Relaxed structures: I-43d Bi4Si3O12(110) on F-43m BeS(110)

1 cell of Bi4Si3O12(110) on 4 of BeS(110), with [1-1-1] along [1-1-1]; the film is strained by −5.0% and −5.0% in the plane and +3.3% along its normal. The learned potential PET-MAD placed the film on the substrate, for up to three pairs of terminations. DFT then relaxed up to 6 Å on each side of the interface, with the rest of the substrate held and the rest of the film rigid, and the same atoms of each slab alone.

The interface (44 Be, 20 Bi, 60 O, 44 S and 15 Si atoms), relaxed in r2SCAN+rVV10:
183
Lattice="6.8798 4.8647 0 -6.8798 4.8647 0 0 0 51.2" pbc="T T F"
S -1.723 3.59 6.567
S 1.717 3.59 6.567
S -1.723 8.455 6.567
S 1.717 8.455 6.567
Be -3.442 4.526 7.058
Be -0.002 4.526 7.058
Be 3.438 4.526 7.058
Be -0.002 9.39 7.058
Be -1.718 2.434 8.317
Be 1.722 2.434 8.317
Be -1.718 7.299 8.317
Be 1.722 7.299 8.317
S 0.002 1.22 8.374
S -3.438 6.085 8.374
S 0.002 6.085 8.374
S 3.441 6.085 8.374
S -1.72 3.641 10.072
S 1.72 3.641 10.072
Be -3.439 4.861 10.103
Be 0.001 4.861 10.103
Be 3.441 4.861 10.103
S -1.72 8.506 10.072
S 1.72 8.506 10.072
Be 0.001 9.726 10.103
S 0 1.216 11.796
Be -1.72 2.432 11.796
Be 1.72 2.432 11.796
S -3.44 6.081 11.796
S 0 6.081 11.796
S 3.44 6.081 11.796
Be -1.72 7.297 11.796
Be 1.72 7.297 11.796
Be 0 0 13.516
S -5.16 3.649 13.516
S -1.72 3.648 13.516
S 1.72 3.648 13.516
S 5.16 3.648 13.516
Be -3.44 4.865 13.516
Be 0 4.865 13.516
Be 3.44 4.865 13.516
S 0 1.216 15.236
Be -1.72 2.432 15.236
Be 1.72 2.432 15.236
S -3.44 6.081 15.236
S 0 6.081 15.236
S 3.44 6.081 15.236
Be -1.72 7.297 15.236
Be 1.72 7.297 15.236
Be 0 0 16.956
S -5.16 3.648 16.956
S -1.72 3.648 16.956
S 1.72 3.648 16.956
S 5.16 3.648 16.956
Be -3.44 4.865 16.956
Be 0 4.865 16.956
Be 3.44 4.865 16.956
S 0 1.216 18.676
Be -1.72 2.432 18.676
Be 1.72 2.432 18.676
S -3.44 6.081 18.676
S 0 6.081 18.676
S 3.44 6.081 18.676
Be -1.72 7.297 18.676
Be 1.72 7.297 18.676
S -1.721 3.639 20.404
S 1.72 3.647 20.391
Be -3.439 4.866 20.406
Be -0.007 4.862 20.382
Be 3.442 4.862 20.375
S -1.721 8.51 20.387
S 1.72 8.502 20.399
Be 0.002 9.716 20.365
S 0 1.224 22.092
Be 1.751 2.395 22.099
S -3.429 6.067 22.117
S -0.012 6.096 22.111
S 3.432 6.092 22.114
Be -1.753 7.306 22.145
Be -1.725 2.443 22.163
Be 1.717 7.318 22.172
Be -0.015 9.387 23.391
Be -0.035 4.606 23.492
Be 3.488 4.584 23.471
S 1.719 3.622 23.826
S -1.704 3.566 23.911
Be -3.425 4.92 23.942
S -1.717 8.47 23.887
S 1.705 8.497 23.877
O -3.408 5.71 25.223
Bi 0.398 2.337 26.062
O 0.213 4.337 26.495
Si -3.175 6.405 26.634
O 2.108 6.147 26.751
O -2.015 7.498 26.767
Bi -4.119 3.266 26.934
O 2.266 2.244 27.042
O 5.593 5.3 27.341
Si 1.036 5.266 27.546
O -2.995 5.252 27.798
O -2.63 2.616 28.275
O -0.093 6.147 28.328
O -0.075 2.41 28.374
Bi -0.956 8.148 28.422
Si -1.447 1.522 28.504
O 1.759 4.478 28.799
O 1.579 8.388 28.75
Bi -1.681 4.699 29.441
Bi 1.845 2.397 29.45
O 5.143 5.819 30.008
O -2.092 6.804 30.021
Si -5.053 4.019 30.303
O -6.013 5.283 30.538
O -3.524 4.451 30.574
Bi 2.734 5.812 30.616
O 3.198 3.728 30.897
O 0.431 2.922 31.108
Si -2.418 7.703 31.338
O 1.509 7.734 31.405
O -1.125 8.553 31.766
Bi -0.671 0.912 31.994
O -1.27 4.64 32.03
O 1.23 5.248 32.101
Si 0.201 4.021 32.266
O 3.85 5.852 32.593
O -2.841 6.864 32.634
Bi -3.117 4.77 33.15
Bi 0.324 7.204 33.21
O 0.6 9.299 33.724
O 0.413 3.423 33.771
Si 3.637 6.451 34.096
O -2.214 2.812 34.261
O 2.166 7.069 34.334
Bi 2.769 3.345 34.364
O -4.566 6.123 34.593
O -1.79 5.336 34.852
Si -5.847 5.259 35.052
O 3.86 5.332 35.251
O -0.248 1.261 35.509
Bi -0.705 3.346 35.733
O -0.099 7.062 35.769
O -2.604 7.681 35.839
Si -1.573 6.455 36.007
O 1.656 3.426 36.327
O -5.405 4.429 36.375
Bi 1.747 7.201 36.891
Bi 5.186 4.764 36.951
O -1.962 1.994 37.466
O -1.781 5.856 37.511
Si 1.864 4.022 37.832
O 0.837 5.251 38.002
O 3.339 4.628 38.069
Bi -4.142 5.778 38.108
O -3.686 3.691 38.33
O 0.422 7.765 38.596
Si -2.416 2.817 38.772
O 1.605 2.933 39.007
O -1.156 3.693 39.265
O 5.617 4.565 39.479
Bi -0.65 5.813 39.499
O -5.643 5.276 39.58
Si 0.239 8.889 39.749
O -3.022 5.939 40.104
O 4.026 6.803 40.071
Bi 3.773 4.657 40.641
Bi 0.193 2.382 40.677
O 0.495 8.224 41.207
O 0.223 4.423 41.425
Si -3.298 6.374 41.651
O 2.139 2.33 41.835
Bi -3.848 3.128 41.863
O 2.198 5.957 41.915
O -2.22 7.558 41.986
O 5.213 5.335 42.072
Si 0.961 5.201 42.684
O -3.436 5.236 42.762
Bi -0.58 8.228 43.18
O -0.198 2.079 43.294
O -0.059 6.183 43.413
Si -1.657 1.289 43.526
O -2.795 2.435 43.523
O 1.629 4.25 43.826
Bi 1.724 2.241 43.995
O 5.32 5.028 44.639

The strained slab of I-43d Bi4Si3O12(110) alone (20 Bi, 60 O and 15 Si atoms), relaxed in r2SCAN+rVV10:
95
Lattice="6.8798 4.8647 0 -6.8798 4.8647 0 0 0 32" pbc="T T F"
O -2.806 4.661 6.542
Bi 0.098 2.076 6.821
O -4.875 6.227 6.963
O 0.687 3.954 7.125
Si -3.292 5.941 7.354
O -2.495 7.356 7.456
O 1.993 6.082 7.729
Bi -4.292 3.262 7.819
Si 0.918 5.055 8.292
O -2.436 2.632 8.651
O -0.532 5.728 8.678
Bi -1.044 7.913 8.824
O -0.129 1.609 8.913
O -3.457 5.376 8.934
O 4.595 4.817 9.165
Si -1.691 1.41 9.454
O 1.344 4.357 9.719
O 1.843 7.97 9.913
Bi 1.778 2.325 10.32
Bi -1.872 4.676 10.254
O -1.83 6.874 10.757
O -1.832 1.718 11.05
Si -5.064 4.013 11.248
O -6.231 5.136 11.202
O -3.694 4.858 11.533
Bi 2.699 5.792 11.46
O 3.212 3.613 11.611
O 0.539 2.851 12.022
Si -2.376 7.658 12.127
O 1.716 7.794 12.46
O -1.126 8.549 12.603
Bi -0.673 0.909 12.832
O -1.271 4.636 12.867
O 1.228 5.244 12.938
Si 0.199 4.018 13.103
O 3.848 5.848 13.43
O -2.843 6.86 13.471
Bi -3.119 4.766 13.987
Bi 0.323 7.2 14.047
O 0.411 3.419 14.608
O 0.599 9.295 14.561
Si 3.635 6.447 14.934
O -2.215 2.808 15.098
Bi 2.767 3.341 15.201
O 2.164 7.065 15.172
O -4.568 6.119 15.43
O -1.791 5.332 15.69
Si -5.848 5.256 15.889
O 3.859 5.329 16.088
O -0.249 1.257 16.346
Bi -0.706 3.342 16.571
O -0.1 7.058 16.607
O -2.605 7.678 16.676
Si -1.574 6.451 16.844
O 1.655 3.423 17.164
O -5.406 4.425 17.212
Bi 1.745 7.197 17.729
Bi 5.185 4.76 17.788
O -1.964 1.99 18.303
O -1.783 5.852 18.348
Si 1.863 4.018 18.67
O 0.836 5.247 18.84
O 3.337 4.625 18.906
Bi -4.143 5.774 18.945
O -3.688 3.687 19.167
O 0.421 7.762 19.433
Si -2.418 2.814 19.609
O 1.603 2.93 19.844
O -1.157 3.689 20.102
O 5.615 4.561 20.316
Bi -0.652 5.809 20.336
O -5.645 5.272 20.417
Si 0.238 8.886 20.586
O -3.024 5.936 20.941
O 4.025 6.799 20.909
Bi 0.192 2.379 21.515
Bi 3.772 4.653 21.478
O 0.493 8.221 22.044
O 0.222 4.419 22.262
Si -3.3 6.371 22.488
O 2.138 2.327 22.672
Bi -3.85 3.124 22.7
O 2.197 5.954 22.752
O -2.221 7.554 22.823
O 5.211 5.331 22.909
Si 0.96 5.198 23.521
O -3.438 5.233 23.599
Bi -0.582 8.225 24.017
O -0.199 2.075 24.131
O -0.061 6.179 24.25
Si -1.659 1.285 24.363
O -2.797 2.431 24.361
O 1.628 4.247 24.663
Bi 1.723 2.237 24.833
O 5.319 5.024 25.476
